Relaxed structures: Pnma CoB(110) on Fm-3m TiC(100)

4 cells of CoB(110) on 10 of TiC(100), with [1-10] along [011]; the film is strained by +2.9% and −1.5% in the plane and −0.1% along its normal. The learned potential PET-MAD placed the film on the substrate, for up to three pairs of terminations. DFT then relaxed up to 6 Å on each side of the interface, with the rest of the substrate held and the rest of the film rigid, and the same atoms of each slab alone.

The interface (64 B, 60 C, 64 Co and 60 Ti atoms), relaxed in r2SCAN+rVV10:
248
Lattice="6.1178 0 0 0 15.2945 0 0 0 35.84" pbc="T T F"
C 3.058 0 6.858
C 6.117 0 6.858
C 3.058 3.059 6.858
C 6.117 3.059 6.858
C 3.058 6.118 6.858
C 6.117 6.118 6.858
C 3.058 9.177 6.858
C 6.117 9.177 6.858
C 3.058 12.236 6.858
C 6.117 12.236 6.858
Ti 1.528 1.53 6.959
Ti 4.587 1.53 6.959
Ti 1.528 4.589 6.959
Ti 4.587 4.589 6.959
Ti 1.528 7.648 6.959
Ti 4.587 7.648 6.959
Ti 1.528 10.707 6.959
Ti 4.587 10.707 6.959
Ti 1.528 13.766 6.959
Ti 4.587 13.766 6.959
Ti 3.058 0.002 9.048
Ti 6.117 0.002 9.048
C 1.528 1.529 9.031
C 4.587 1.529 9.031
Ti 3.058 3.061 9.048
Ti 6.117 3.061 9.048
C 1.528 4.588 9.031
C 4.587 4.588 9.031
Ti 3.058 6.12 9.048
Ti 6.117 6.12 9.048
C 1.528 7.647 9.031
C 4.587 7.647 9.031
Ti 3.058 9.178 9.048
Ti 6.117 9.178 9.048
C 1.528 10.706 9.031
C 4.587 10.706 9.031
Ti 3.058 12.237 9.048
Ti 6.117 12.237 9.048
C 1.528 13.764 9.031
C 4.587 13.764 9.031
C 0 -0.001 11.184
C 3.059 -0.001 11.184
Ti 1.528 1.532 11.192
Ti 4.587 1.532 11.192
C 0 3.058 11.184
C 3.059 3.058 11.184
Ti 1.528 4.591 11.192
Ti 4.587 4.591 11.192
C 0 6.117 11.184
C 3.059 6.117 11.184
Ti 1.528 7.649 11.192
Ti 4.587 7.649 11.192
C 0 9.176 11.184
C 3.059 9.176 11.184
Ti 1.528 10.708 11.192
Ti 4.587 10.708 11.192
C 0 12.235 11.184
C 3.059 12.235 11.184
Ti 1.528 13.767 11.192
Ti 4.587 13.767 11.192
Ti 3.058 6.108 13.347
C 1.524 7.64 13.345
C 4.589 7.639 13.328
Ti 3.063 9.168 13.31
Ti 6.112 9.166 13.326
C 1.524 10.713 13.324
C 4.591 10.706 13.343
Ti 0 12.242 13.33
Ti 3.063 12.241 13.319
Ti 3.067 0.008 13.351
Ti 6.116 0.009 13.352
C 1.528 1.535 13.377
C 4.593 1.529 13.382
Ti 3.057 3.059 13.368
Ti 6.113 3.06 13.369
C 1.524 4.579 13.368
C 4.589 4.582 13.386
Ti 6.111 6.105 13.353
C 1.528 13.767 13.356
C 4.592 13.776 13.355
Ti 1.506 7.655 15.435
C 3.054 9.182 15.411
Ti 1.502 10.692 15.42
Ti 4.606 10.701 15.422
C 3.075 12.224 15.449
Ti 1.537 1.529 15.515
Ti 4.595 1.53 15.546
Ti 1.513 4.598 15.53
Ti 4.58 4.593 15.533
C 3.046 6.119 15.481
Ti 4.605 7.65 15.48
C 0.001 9.184 15.499
C 6.106 12.226 15.525
Ti 1.532 13.741 15.452
Ti 4.606 13.748 15.488
C 3.058 15.281 15.506
C 3.059 3.059 15.553
C 6.107 3.063 15.609
C 0.002 6.118 15.553
C 0.016 15.281 15.553
Ti 3.022 9.171 17.409
Ti 2.981 6.248 17.522
C 4.617 7.677 17.549
Ti 3.038 12.142 17.462
Ti 3.018 15.214 17.546
Ti 2.982 3.087 17.637
C 1.525 10.723 17.583
Ti 0.119 15.25 17.628
C 1.554 1.488 17.747
Ti 0.033 3.067 17.739
C 1.539 4.625 17.735
Ti 0.014 6.173 17.686
C 1.542 7.732 17.708
Ti 0.046 9.182 17.665
Ti 0.06 12.189 17.673
C 1.547 13.632 17.739
C 4.603 1.426 17.793
C 4.597 13.82 17.776
C 4.548 4.696 17.888
C 4.544 10.632 17.882
B 4 13.4 19.145
B 4.178 1.951 19.185
B 4.153 5.618 19.215
B 4.151 9.703 19.188
Co 4.537 7.712 19.41
Co 4.623 0.051 19.457
Co 2.068 1.067 19.649
Co 2.065 4.75 19.631
Co 2.068 8.515 19.632
Co 4.494 11.568 19.636
Co 4.593 3.828 19.651
Co 2.028 12.605 19.654
B 2.837 2.882 20.12
B 2.863 6.626 20.074
B 2.787 10.477 20.09
B 2.796 14.448 20.119
B 0.099 8.614 20.246
B 0.138 1.028 20.325
B 0.093 12.5 20.312
B 0.156 4.823 20.359
Co 0.794 10.551 20.617
Co 0.768 2.924 20.732
Co 0.783 6.703 20.714
Co 0.759 14.437 20.709
Co 4.51 1.934 21.144
Co 4.54 5.806 21.139
Co 4.518 9.589 21.145
Co 4.484 13.483 21.122
B 5.177 0.057 21.478
B 5.209 3.868 21.532
B 5.192 7.694 21.452
B 5.191 11.521 21.496
B 2.383 1.965 21.608
B 2.398 5.774 21.593
B 2.373 9.581 21.574
B 2.381 13.462 21.592
Co 3.06 11.541 21.926
Co 3.041 0.078 21.985
Co 3.07 3.888 21.959
Co 3.063 7.698 21.952
Co 0.666 8.666 22.348
Co 0.678 12.484 22.341
Co 0.653 1.024 22.387
Co 0.685 4.838 22.404
B 1.331 6.756 22.733
B 1.323 10.574 22.714
B 1.313 14.408 22.739
B 1.333 2.93 22.752
B 4.677 0.995 22.947
B 4.681 4.833 22.947
B 4.681 8.637 22.932
B 4.677 12.477 22.931
Co 5.348 2.917 23.326
Co 5.361 6.748 23.312
Co 5.357 10.567 23.308
Co 5.354 14.383 23.308
Co 2.928 9.625 23.635
Co 2.924 13.441 23.643
Co 2.934 1.978 23.662
Co 2.932 5.798 23.654
B 3.598 0.063 24.052
B 3.598 3.887 24.052
B 3.598 7.711 24.052
B 3.598 11.534 24.052
B 0.835 1.971 24.227
B 0.835 5.795 24.227
B 0.835 9.618 24.227
B 0.835 13.442 24.227
Co 1.525 0.066 24.61
Co 1.525 3.89 24.61
Co 1.525 7.713 24.61
Co 1.525 11.537 24.61
Co 5.201 0.993 24.951
Co 5.201 4.817 24.951
Co 5.201 8.64 24.951
Co 5.201 12.464 24.951
B 5.867 2.9 25.343
B 5.867 6.723 25.343
B 5.867 10.547 25.343
B 5.867 14.371 25.343
B 3.151 1.01 25.542
B 3.151 4.833 25.542
B 3.151 8.657 25.542
B 3.151 12.48 25.542
Co 3.817 2.908 25.912
Co 3.817 6.732 25.912
Co 3.817 10.556 25.912
Co 3.817 14.379 25.912
Co 1.361 1.964 26.234
Co 1.361 5.788 26.234
Co 1.361 9.611 26.234
Co 1.361 13.435 26.234
B 2.06 0.079 26.623
B 2.06 3.903 26.623
B 2.06 7.727 26.623
B 2.06 11.55 26.623
B 5.411 1.951 26.867
B 5.411 5.775 26.867
B 5.411 9.598 26.867
B 5.411 13.422 26.867
Co 6.053 0.044 27.149
Co 6.053 3.868 27.149
Co 6.053 7.691 27.149
Co 6.053 11.515 27.149
Co 3.708 1 27.565
Co 3.708 4.823 27.565
Co 3.708 8.647 27.565
Co 3.708 12.471 27.565
B 4.33 2.91 27.991
B 4.33 6.734 27.991
B 4.33 10.558 27.991
B 4.33 14.381 27.991
B 1.729 1.043 28.191
B 1.729 4.866 28.191
B 1.729 8.69 28.191
B 1.729 12.514 28.191
Co 2.302 2.95 28.317
Co 2.302 6.774 28.317
Co 2.302 10.598 28.317
Co 2.302 14.421 28.317
Co 0.032 1.97 28.726
Co 0.032 5.794 28.726
Co 0.032 9.617 28.726
Co 0.032 13.441 28.726
B 0.637 3.817 29.044
B 0.637 7.641 29.044
B 0.637 11.464 29.044
B 0.637 15.288 29.044

The strained slab of Pnma CoB(110) alone (64 B and 64 Co atoms), relaxed in r2SCAN+rVV10:
128
Lattice="6.1178 0 0 0 15.2945 0 0 0 23.04" pbc="T T F"
B 3.857 1.911 6.59
B 3.857 5.734 6.59
B 3.857 9.558 6.59
B 3.857 13.382 6.59
Co 4.482 0.051 6.876
Co 4.482 3.874 6.876
Co 4.482 7.698 6.876
Co 4.482 11.521 6.876
Co 2.217 1.036 7.307
Co 2.217 4.86 7.307
Co 2.217 8.683 7.307
Co 2.217 12.507 7.307
B 2.773 2.956 7.449
B 2.773 6.779 7.449
B 2.772 10.603 7.448
B 2.772 14.427 7.448
B 0.187 0.989 7.683
B 0.187 4.812 7.683
B 0.187 8.636 7.683
B 0.187 12.46 7.683
Co 0.798 2.895 8.099
Co 0.797 6.718 8.098
Co 0.797 10.542 8.099
Co 0.798 14.366 8.099
Co 4.56 1.929 8.459
Co 4.56 5.753 8.459
Co 4.56 9.576 8.459
Co 4.56 13.4 8.459
B 5.194 0.021 8.77
B 5.194 3.844 8.77
B 5.194 7.668 8.77
B 5.194 11.491 8.77
B 2.436 1.966 9.024
B 2.436 5.79 9.024
B 2.436 9.614 9.024
B 2.436 13.437 9.024
Co 3.13 0.028 9.403
Co 3.13 3.852 9.403
Co 3.13 7.676 9.403
Co 3.13 11.499 9.403
Co 0.669 0.99 9.741
Co 0.669 4.813 9.741
Co 0.669 8.637 9.741
Co 0.669 12.46 9.741
B 1.339 2.913 10.127
B 1.339 6.737 10.127
B 1.339 10.56 10.127
B 1.339 14.384 10.127
B 4.723 0.99 10.302
B 4.723 4.813 10.302
B 4.723 8.637 10.302
B 4.723 12.461 10.302
Co 5.388 2.905 10.681
Co 5.388 6.728 10.681
Co 5.388 10.552 10.681
Co 5.388 14.376 10.681
Co 2.954 1.962 11.052
Co 2.954 5.786 11.052
Co 2.954 9.609 11.052
Co 2.954 13.433 11.052
B 3.632 0.051 11.435
B 3.632 3.875 11.435
B 3.632 7.698 11.435
B 3.632 11.522 11.435
B 0.869 1.959 11.609
B 0.869 5.783 11.609
B 0.869 9.606 11.609
B 0.869 13.43 11.609
Co 1.559 0.054 11.993
Co 1.559 3.878 11.993
Co 1.559 7.701 11.993
Co 1.559 11.525 11.993
Co 5.235 0.981 12.334
Co 5.235 4.804 12.334
Co 5.235 8.628 12.334
Co 5.235 12.452 12.334
B 5.901 2.888 12.725
B 5.901 6.711 12.725
B 5.901 10.535 12.725
B 5.901 14.358 12.725
B 3.185 0.997 12.924
B 3.185 4.821 12.924
B 3.185 8.645 12.924
B 3.185 12.468 12.924
Co 3.851 2.896 13.294
Co 3.851 6.72 13.294
Co 3.851 10.543 13.294
Co 3.851 14.367 13.294
Co 1.394 1.952 13.617
Co 1.394 5.775 13.617
Co 1.394 9.599 13.617
Co 1.394 13.423 13.617
B 2.093 0.067 14.005
B 2.093 3.891 14.005
B 2.093 7.714 14.005
B 2.093 11.538 14.005
B 5.445 1.939 14.249
B 5.445 5.763 14.249
B 5.445 9.586 14.249
B 5.445 13.41 14.249
Co 6.087 0.032 14.531
Co 6.087 3.856 14.531
Co 6.087 7.679 14.531
Co 6.087 11.503 14.531
Co 3.742 0.988 14.947
Co 3.742 4.811 14.947
Co 3.742 8.635 14.947
Co 3.742 12.458 14.947
B 4.364 2.898 15.373
B 4.364 6.722 15.373
B 4.364 10.546 15.373
B 4.364 14.369 15.373
B 1.762 1.03 15.573
B 1.762 4.854 15.573
B 1.762 8.678 15.573
B 1.762 12.501 15.573
Co 2.335 2.938 15.699
Co 2.335 6.762 15.699
Co 2.335 10.585 15.699
Co 2.335 14.409 15.699
Co 0.066 1.958 16.108
Co 0.066 5.782 16.108
Co 0.066 9.605 16.108
Co 0.066 13.429 16.108
B 0.671 3.805 16.426
B 0.671 7.628 16.426
B 0.671 11.452 16.426
B 0.671 15.276 16.426

The interface (64 B, 60 C, 64 Co and 60 Ti atoms), relaxed in r2SCAN+rVV10:
248
Lattice="6.1178 0 0 0 15.2945 0 0 0 35.84" pbc="T T F"
C 3.058 0 6.965
C 6.117 0 6.965
C 3.058 3.059 6.965
C 6.117 3.059 6.965
C 3.058 6.118 6.965
C 6.117 6.118 6.965
C 3.058 9.177 6.965
C 6.117 9.177 6.965
C 3.058 12.236 6.965
C 6.117 12.236 6.965
Ti 1.528 1.53 7.066
Ti 4.587 1.53 7.066
Ti 1.528 4.589 7.066
Ti 4.587 4.589 7.066
Ti 1.528 7.648 7.066
Ti 4.587 7.648 7.066
Ti 1.528 10.707 7.066
Ti 4.587 10.707 7.066
Ti 1.528 13.766 7.066
Ti 4.587 13.766 7.066
C 1.528 1.529 9.138
C 4.587 1.529 9.138
C 1.528 4.588 9.138
C 4.587 4.588 9.138
C 1.528 7.647 9.138
C 4.587 7.647 9.138
C 1.528 10.706 9.138
C 4.587 10.706 9.138
C 1.528 13.764 9.138
C 4.587 13.764 9.138
Ti 3.058 0.002 9.155
Ti 6.117 0.002 9.155
Ti 3.058 3.061 9.155
Ti 6.117 3.061 9.155
Ti 3.058 6.12 9.155
Ti 6.117 6.12 9.155
Ti 3.058 9.178 9.155
Ti 6.117 9.178 9.155
Ti 3.058 12.237 9.155
Ti 6.117 12.237 9.155
C 0 -0.001 11.291
C 3.059 -0.001 11.291
Ti 1.528 1.532 11.299
Ti 4.587 1.532 11.299
C 0 3.058 11.291
C 3.059 3.058 11.291
Ti 1.528 4.591 11.299
Ti 4.587 4.591 11.299
C 0 6.117 11.291
C 3.059 6.117 11.291
Ti 1.528 7.649 11.299
Ti 4.587 7.649 11.299
C 0 9.176 11.291
C 3.059 9.176 11.291
Ti 1.528 10.708 11.299
Ti 4.587 10.708 11.299
C 0 12.235 11.291
C 3.059 12.235 11.291
Ti 1.528 13.767 11.299
Ti 4.587 13.767 11.299
Ti 0.004 3.06 13.438
Ti 0.014 6.111 13.429
Ti 3.047 6.112 13.438
Ti 0.006 9.189 13.44
Ti 3.046 9.189 13.445
C 1.536 1.531 13.477
C 4.589 1.531 13.475
Ti 3.059 3.062 13.45
C 1.536 4.592 13.468
C 4.587 4.585 13.458
C 1.533 7.646 13.461
C 4.583 7.649 13.456
C 1.528 10.702 13.454
C 4.581 10.706 13.463
Ti 3.056 12.237 13.462
Ti 6.114 12.237 13.466
C 1.529 13.766 13.454
C 4.583 13.769 13.468
Ti 0.001 15.291 13.45
Ti 3.062 15.289 13.456
Ti 4.579 7.65 15.479
C 6.109 0.023 15.608
Ti 1.551 1.538 15.583
Ti 4.587 1.542 15.572
C 0.014 3.06 15.584
Ti 1.554 4.589 15.6
Ti 4.572 4.589 15.572
C 6.112 6.131 15.556
Ti 1.54 7.645 15.598
C 6.091 9.15 15.588
Ti 1.523 10.694 15.607
Ti 4.572 10.695 15.61
C 6.093 12.229 15.614
Ti 1.534 13.766 15.605
Ti 4.585 13.758 15.616
C 3.068 0.024 15.664
C 3.062 3.059 15.677
C 3.077 6.134 15.662
C 3.065 9.147 15.67
C 3.052 12.225 15.652
Ti 6.117 0.003 17.643
Ti 6.116 3.13 17.601
Ti 6.027 6.111 17.561
Ti 6.079 9.164 17.641
C 1.488 10.658 17.666
Ti 6.104 12.214 17.712
C 1.506 13.771 17.659
Ti 3.081 3.082 17.836
C 4.633 4.586 17.788
Ti 3.107 6.105 17.772
Ti 3.031 9.193 17.801
C 4.567 10.656 17.836
Ti 3.001 12.226 17.771
C 4.571 13.752 17.806
Ti 3.086 15.257 17.783
C 1.556 4.701 17.884
C 1.513 7.619 17.92
C 1.557 1.522 18.047
C 4.64 1.571 18.073
C 4.594 7.585 18.367
B 1.567 4.331 19.432
Co 1.162 6.36 19.407
B 1.517 8.347 19.426
B 4.956 10.459 19.4
B 4.83 13.964 19.375
B 1.584 0.669 19.479
B 4.788 2.439 19.503
Co 1.095 10.329 19.465
Co 1.093 13.964 19.454
B 4.917 6.523 19.598
Co 0.798 2.447 19.655
Co 5.354 4.545 19.729
B 1.656 12.177 19.824
Co 5.6 8.387 20.049
Co 5.483 0.573 20.055
Co 5.684 12.182 20.287
Co 3.274 7.462 20.371
Co 3.259 3.518 20.499
Co 3.333 11.256 20.529
Co 3.199 15.018 20.516
B 3.882 1.616 20.835
B 3.914 5.519 20.754
B 3.991 9.387 20.769
B 3.979 13.188 20.81
B 1.234 7.436 21.045
B 1.251 3.615 21.087
B 1.193 15.081 21.082
B 1.257 11.215 21.213
Co 1.94 5.472 21.429
Co 1.942 1.636 21.524
Co 1.958 9.301 21.463
Co 1.915 13.136 21.553
Co 5.594 2.638 21.689
Co 5.607 6.41 21.693
Co 5.608 10.254 21.805
Co 5.588 14.116 21.82
B 0.146 8.35 22.149
B 0.119 0.726 22.16
B 0.143 4.549 22.162
B 0.142 12.19 22.243
B 3.529 6.458 22.299
B 3.544 10.272 22.343
B 3.533 2.628 22.354
B 3.533 14.097 22.359
Co 4.19 0.72 22.712
Co 4.195 4.542 22.683
Co 4.191 8.346 22.674
Co 4.202 12.187 22.72
Co 1.764 3.593 23.114
Co 1.761 7.401 23.089
Co 1.781 11.217 23.15
Co 1.75 15.055 23.131
B 2.436 1.668 23.499
B 2.446 5.501 23.469
B 2.45 9.301 23.48
B 2.452 13.141 23.514
B 5.785 3.576 23.628
B 5.78 7.393 23.621
B 5.79 15.052 23.648
B 5.783 11.209 23.667
Co 0.327 1.679 24.029
Co 0.327 5.503 24.029
Co 0.327 9.327 24.029
Co 0.327 13.15 24.029
Co 4.038 2.622 24.398
Co 4.038 6.446 24.398
Co 4.038 10.269 24.398
Co 4.038 14.093 24.398
B 4.716 0.709 24.76
B 4.716 4.532 24.76
B 4.716 8.356 24.76
B 4.716 12.18 24.76
B 1.943 2.618 24.946
B 1.943 6.442 24.946
B 1.943 10.265 24.946
B 1.943 14.089 24.946
Co 2.63 0.707 25.321
Co 2.63 4.53 25.321
Co 2.63 8.354 25.321
Co 2.63 12.178 25.321
Co 0.221 3.59 25.701
Co 0.221 7.414 25.701
Co 0.221 11.238 25.701
Co 0.221 15.061 25.701
B 0.871 1.674 26.098
B 0.871 5.498 26.098
B 0.871 9.322 26.098
B 0.871 13.145 26.098
B 4.266 3.599 26.234
B 4.266 7.423 26.234
B 4.266 11.246 26.234
B 4.266 15.07 26.234
Co 4.939 1.685 26.568
Co 4.939 5.509 26.568
Co 4.939 9.332 26.568
Co 4.939 13.156 26.568
Co 2.446 2.651 26.981
Co 2.446 6.475 26.981
Co 2.446 10.298 26.981
Co 2.446 14.122 26.981
B 3.131 0.731 27.316
B 3.131 4.555 27.316
B 3.131 8.378 27.316
B 3.131 12.202 27.316
B 0.454 2.628 27.679
B 0.454 6.452 27.679
B 0.454 10.275 27.679
B 0.454 14.099 27.679
Co 1.089 0.724 27.939
Co 1.089 4.548 27.939
Co 1.089 8.371 27.939
Co 1.089 12.195 27.939
Co 4.852 3.591 28.186
Co 4.852 7.415 28.186
Co 4.852 11.238 28.186
Co 4.852 15.062 28.186
B 5.434 1.645 28.6
B 5.434 5.468 28.6
B 5.434 9.292 28.6
B 5.434 13.115 28.6
B 2.875 3.609 28.787
B 2.875 7.433 28.787
B 2.875 11.256 28.787
B 2.875 15.08 28.787
Co 3.481 1.694 28.948
Co 3.481 5.518 28.948
Co 3.481 9.341 28.948
Co 3.481 13.165 28.948

The strained slab of Pnma CoB(110) alone (64 B and 64 Co atoms), relaxed in r2SCAN+rVV10:
128
Lattice="6.1178 0 0 0 15.2945 0 0 0 23.04" pbc="T T F"
Co 0.973 2.604 6.728
Co 0.973 6.428 6.728
Co 0.973 10.251 6.728
Co 0.973 14.075 6.728
B 1.57 0.695 6.93
B 1.57 4.518 6.93
B 1.57 8.342 6.93
B 1.57 12.166 6.93
B 5.145 2.654 7.12
B 5.145 6.477 7.12
B 5.145 10.301 7.12
B 5.145 14.125 7.12
Co 5.72 0.71 7.538
Co 5.72 4.533 7.538
Co 5.72 8.357 7.538
Co 5.72 12.18 7.538
Co 3.375 3.574 7.762
Co 3.375 7.397 7.762
Co 3.375 11.221 7.762
Co 3.375 15.045 7.762
B 3.994 1.684 8.047
B 3.994 5.508 8.047
B 3.994 9.331 8.047
B 3.994 13.155 8.047
B 1.306 3.549 8.392
B 1.306 7.372 8.392
B 1.306 11.196 8.392
B 1.306 15.019 8.392
Co 1.973 1.647 8.726
Co 1.973 5.471 8.726
Co 1.973 9.294 8.726
Co 1.973 13.118 8.726
Co 5.614 2.634 9.154
Co 5.614 6.457 9.154
Co 5.614 10.281 9.154
Co 5.614 14.104 9.154
B 0.174 0.721 9.5
B 0.174 4.544 9.5
B 0.174 8.368 9.5
B 0.174 12.191 9.5
B 3.542 2.643 9.617
B 3.542 6.466 9.617
B 3.542 10.29 9.617
B 3.542 14.114 9.617
Co 4.21 0.726 10.015
Co 4.21 4.55 10.015
Co 4.21 8.373 10.015
Co 4.21 12.197 10.015
Co 1.794 3.587 10.402
Co 1.794 7.41 10.402
Co 1.794 11.234 10.402
Co 1.794 15.057 10.402
B 2.473 1.676 10.78
B 2.473 5.5 10.78
B 2.473 9.323 10.78
B 2.473 13.147 10.78
B 5.82 3.59 10.972
B 5.82 7.413 10.972
B 5.82 11.237 10.972
B 5.82 15.06 10.972
Co 0.358 1.685 11.338
Co 0.358 5.508 11.338
Co 0.358 9.332 11.338
Co 0.358 13.156 11.338
Co 4.069 2.627 11.707
Co 4.069 6.451 11.707
Co 4.069 10.274 11.707
Co 4.069 14.098 11.707
B 4.747 0.714 12.069
B 4.747 4.538 12.069
B 4.747 8.361 12.069
B 4.747 12.185 12.069
B 1.974 2.623 12.256
B 1.974 6.447 12.256
B 1.974 10.271 12.256
B 1.974 14.094 12.256
Co 2.661 0.712 12.63
Co 2.661 4.536 12.63
Co 2.661 8.359 12.63
Co 2.661 12.183 12.63
Co 0.252 3.596 13.011
Co 0.252 7.419 13.011
Co 0.252 11.243 13.011
Co 0.252 15.066 13.011
B 0.902 1.68 13.407
B 0.902 5.503 13.407
B 0.902 9.327 13.407
B 0.902 13.151 13.407
B 4.297 3.604 13.543
B 4.297 7.428 13.543
B 4.297 11.252 13.543
B 4.297 15.075 13.543
Co 4.969 1.69 13.877
Co 4.969 5.514 13.877
Co 4.969 9.338 13.877
Co 4.969 13.161 13.877
Co 2.477 2.656 14.291
Co 2.477 6.48 14.291
Co 2.477 10.303 14.291
Co 2.477 14.127 14.291
B 3.162 0.736 14.625
B 3.162 4.56 14.625
B 3.162 8.383 14.625
B 3.162 12.207 14.625
B 0.484 2.633 14.988
B 0.484 6.457 14.988
B 0.484 10.28 14.988
B 0.484 14.104 14.988
Co 1.12 0.729 15.248
Co 1.12 4.553 15.248
Co 1.12 8.377 15.248
Co 1.12 12.2 15.248
Co 4.883 3.596 15.495
Co 4.883 7.42 15.495
Co 4.883 11.243 15.495
Co 4.883 15.067 15.495
B 5.465 1.65 15.909
B 5.465 5.473 15.909
B 5.465 9.297 15.909
B 5.465 13.121 15.909
B 2.906 3.614 16.096
B 2.906 7.438 16.096
B 2.906 11.261 16.096
B 2.906 15.085 16.096
Co 3.512 1.7 16.257
Co 3.512 5.523 16.257
Co 3.512 9.347 16.257
Co 3.512 13.171 16.257
